Relaxed structures from a DFT study of these cases:
- bulk polar (Pca21) Hf0.5Zr0.5O2; ordered alloy, stress-free
- bulk rock-salt TiN; stress-free
- a shorted capacitor of polar (Pca21) Hf0.5Zr0.5O2 (001) between Ti-ended TiN(111) electrodes; 8 cation planes thick, ordered alloy, rock-salt TiN strained to fit the film, abrupt single-domain model

They can include metastable forms, forms that only their symmetry keeps from distorting, and reference structures, such as a clean host or a free molecule. Many lattices were held, and may come from another functional. Learned potentials proposed many of the starting structures, and made any amorphous part.

A periodic stack of film and electrode (24 Hf, 30 N, 95 O, 40 Ti and 24 Zr atoms), relaxed in r2SCAN+rVV10 with its third lattice vector free:
213
Lattice="5.2453 0 0 0.0046 15.1053 0 0.8865 -7.7007 29.9001" pbc="T T T"
O 0.886 11.509 0.64
O 0.849 1.45 0.706
O 3.494 5.879 0.668
O 0.869 6.514 0.73
O 3.48 0.784 0.813
O 3.517 10.906 0.788
O 4.113 3.433 1.029
O 1.478 3.869 1.042
O 4.125 8.477 1.121
O 1.485 13.907 1.068
O 1.482 8.899 1.217
O 4.159 13.537 1.159
Hf 0.215 2.457 2.391
Zr 2.843 4.835 2.38
Hf 0.248 12.525 2.41
Zr 2.849 -0.224 2.464
Hf 0.257 7.511 2.465
Zr 2.878 9.858 2.488
O 4.595 0.818 3.239
O 1.944 1.456 3.181
O 4.608 5.836 3.177
O 1.98 6.498 3.196
O 4.658 10.857 3.218
O 1.996 11.545 3.176
O 3.886 3.466 3.632
O 1.25 3.821 3.641
O 3.935 8.478 3.707
O 1.291 8.858 3.744
O 3.919 13.508 3.703
O 1.255 13.881 3.68
Zr 2.526 2.444 4.937
Hf 5.149 4.8 4.932
Hf 5.143 -0.234 4.97
Zr 2.537 7.482 4.99
Hf 5.165 9.836 4.996
Zr 2.533 12.522 4.979
O 3.392 0.746 5.69
O 0.776 1.433 5.719
O 3.41 5.785 5.683
O 0.776 6.47 5.721
O 3.399 10.814 5.686
O 0.783 11.508 5.738
O 4.107 -1.608 6.248
O 1.462 -1.22 6.233
O 4.117 3.428 6.195
O 1.47 3.814 6.196
O 4.115 8.468 6.251
O 1.474 8.846 6.262
Zr 2.856 -0.227 7.503
Hf 0.234 2.457 7.48
Zr 2.853 4.799 7.478
Hf 0.248 7.497 7.503
Zr 2.864 9.855 7.515
Hf 0.249 12.539 7.513
O 4.605 0.781 8.245
O 1.988 1.474 8.204
O 4.609 5.827 8.235
O 1.988 6.501 8.233
O 4.63 10.848 8.245
O 2.004 11.554 8.226
O 3.915 3.445 8.731
O 1.275 3.827 8.736
O 3.925 -1.594 8.787
O 1.28 -1.201 8.779
O 3.93 8.484 8.783
O 1.288 8.861 8.789
Hf 5.126 -0.239 10.046
Zr 2.538 2.423 10.021
Hf 5.163 4.807 9.992
Zr 2.544 7.494 10.036
Hf 5.157 9.832 10.036
Zr 2.525 -2.561 10.055
O 0.742 1.463 10.716
O 3.413 0.769 10.81
O 3.429 5.816 10.755
O 0.801 6.465 10.813
O 3.416 10.831 10.77
O 0.785 11.509 10.759
O 4.11 3.461 11.232
O 4.083 -1.595 11.341
O 1.44 -1.212 11.312
O 1.468 3.824 11.269
O 4.136 8.469 11.327
O 1.491 8.851 11.327
Hf 5.484 -2.594 12.55
Hf 5.466 2.485 12.501
Zr 2.866 4.811 12.527
Hf 5.535 7.508 12.577
Zr 2.902 9.845 12.582
Zr 2.828 -0.272 12.676
O 1.925 1.49 13.127
O 4.662 10.797 13.333
O 2.006 11.532 13.306
O 4.625 5.851 13.355
O 1.994 6.473 13.38
O 4.509 0.914 13.497
O 3.963 3.468 13.715
O 1.193 -1.213 13.811
O 1.339 3.79 13.804
O 3.99 -1.73 13.856
O 4.01 8.435 13.878
O 1.385 8.87 13.882
Zr 2.609 2.243 14.937
Hf 5.211 4.751 15.028
Zr 2.452 -2.465 15.088
Hf 5.156 9.785 15.115
Hf 4.854 -0.263 15.151
Zr 2.56 7.502 15.16
O 1.012 1.139 15.943
O 3.836 -3.959 16.001
O 1.191 -3.934 16.054
O 3.929 3.616 16.12
O 1.274 6.061 16.063
O 3.91 6.134 16.098
O 1.004 -1.462 16.304
O 1.321 3.532 16.327
O 3.778 1.153 16.44
O 1.243 8.633 16.411
O 3.915 8.643 16.399
O 3.734 -1.493 16.559
Zr 2.263 -0.066 17.21
Hf 5.127 -2.908 17.398
Hf 5.154 2.512 17.415
Zr 2.607 4.853 17.41
Hf 5.241 7.224 17.365
Zr 2.59 9.949 17.521
O 0.791 -4.512 18.642
O 3.43 2.837 18.646
O 3.445 -3.266 18.661
O 0.878 1.158 18.666
O 0.758 -1.686 18.838
O 3.35 -0.182 18.927
Ti 4.254 4.368 19.918
Ti 4.279 -4.729 19.981
Ti 1.719 2.856 19.964
Ti 1.61 5.921 19.954
Ti 4.207 7.384 20.031
Ti 1.566 8.952 20.019
Ti 1.664 -3.198 20.053
Ti 4.23 -1.694 20.093
Ti 1.59 -0.184 20.119
Ti 4.218 1.335 20.055
N 5.154 2.85 21.093
N 2.504 4.374 21.096
N 5.114 5.884 21.065
N 2.454 7.413 21.073
N 5.087 8.896 21.134
N 2.507 -4.703 21.158
N 5.134 -3.194 21.155
N 2.485 -1.682 21.201
N 5.094 -0.176 21.189
N 2.497 1.343 21.159
Ti 0.718 -4.693 22.345
Ti 0.766 1.35 22.337
Ti 3.375 2.869 22.302
Ti 0.73 4.375 22.266
Ti 3.361 5.875 22.267
Ti 0.747 7.383 22.298
Ti 3.35 8.896 22.313
Ti 3.375 -3.192 22.357
Ti 0.763 -1.682 22.382
Ti 3.385 -0.166 22.357
N 1.633 2.863 23.54
N 4.25 4.373 23.519
N 1.613 5.879 23.53
N 4.229 7.389 23.545
N 4.24 -4.705 23.581
N 1.626 -3.196 23.59
N 4.247 -1.68 23.597
N 1.621 -0.159 23.599
N 4.25 1.351 23.568
N 1.611 8.9 23.555
Ti 2.5 4.382 24.744
Ti 5.119 -6.218 24.789
Ti 2.5 -4.701 24.813
Ti 5.111 -3.196 24.842
Ti 2.501 -1.671 24.84
Ti 5.12 -0.16 24.844
Ti 2.515 1.336 24.81
Ti 5.108 2.861 24.791
Ti 5.085 5.876 24.761
Ti 2.483 7.384 24.786
N 0.776 4.377 25.931
N 3.343 -6.211 25.995
N 0.774 -4.696 26.005
N 5.984 -1.663 26.031
N 3.368 -0.163 26.027
N 5.995 1.351 26.013
N 3.386 2.875 25.956
N 3.347 5.868 25.964
N 5.963 7.388 25.981
N 3.39 -3.204 26.057
Ti 1.643 2.857 27.041
Ti 4.274 4.369 27.049
Ti 1.551 -6.2 27.132
Ti 4.288 -4.752 27.106
Ti 1.643 -3.162 27.094
Ti 4.256 -1.686 27.143
Ti 1.603 5.897 27.059
Ti 4.184 7.376 27.098
Ti 1.648 -0.159 27.175
Ti 4.206 1.373 27.162
O 5.21 2.951 28.233
O 5.099 -6.348 28.381
O 5.038 5.895 28.414
O 2.352 7.337 28.373
O 2.35 1.397 28.481
Zr 3.466 -5.297 29.819
Zr 3.428 -0.198 29.838
Hf 6.007 7.279 29.806
Hf 6.077 -2.788 29.859
Hf 6.088 2.133 29.888
Zr 3.517 4.809 29.881
